Relaxed crystal structures

CoAlF5 (Immm), relaxed in r2SCAN+U:
{"group": "Immm", "cell": {"a": 3.533, "b": 6.149, "c": 7.449}, "sites": [["Co", "2a", 0, 0, 0], ["Al", "2c", 0.5, 0.5, 0], ["F", "2d", 0.5, 0, 0.5], ["F", "4h", 0, 0.2966, 0.5], ["F", "4i", 0, 0, 0.2604]]}

CoAlF6 (R-3), no spin, relaxed in r2SCAN+U:
{"group": "R-3", "cell": {"a": 4.753, "c": 12.615}, "sites": [["Co", "3a", 0, 0, 0], ["Al", "3b", 0, 0, 0.5], ["F", "18f", 0.0029, 0.3795, 0.2491]]}

K3CoF6 (P21/c), no spin, relaxed in r2SCAN+U:
{"group": "P2_1/n", "cell": {"a": 5.992, "b": 6.091, "c": 8.524, "beta": 89.41}, "sites": [["Co", "2a", 0, 0, 0], ["K", "2d", 0, 0, 0.5], ["K", "4e", 0.5106, 0.9568, 0.2512], ["F", "4e", 0.074, 0.0226, 0.2092], ["F", "4e", 0.7512, 0.1728, 0.0363], ["F", "4e", 0.1667, 0.249, 0.9566]]}

Na3CoF6 (R-3), no spin, relaxed in r2SCAN+U:
{"group": "R-3", "cell": {"a": 9.049, "c": 10.65}, "sites": [["Na", "18f", 0.0421, 0.2703, 0.205], ["Co", "3a", 0, 0, 0], ["Co", "3b", 0, 0, 0.5], ["F", "18f", 0.0247, 0.1814, 0.4038], ["F", "18f", 0.0271, 0.1769, 0.8981]]}

Li3AlF6 (P-31m), relaxed in r2SCAN+U:
{"group": "P-31m", "cell": {"a": 4.901, "c": 9.019}, "sites": [["Al", "1a", 0, 0, 0], ["Al", "1b", 0, 0, 0.5], ["Li", "2c", "1/3", "2/3", 0], ["Li", "4h", "1/3", "2/3", 0.3097], ["F", "6k", 0.3116, 0, 0.1104], ["F", "6k", 0.698, 0, 0.3836]]}
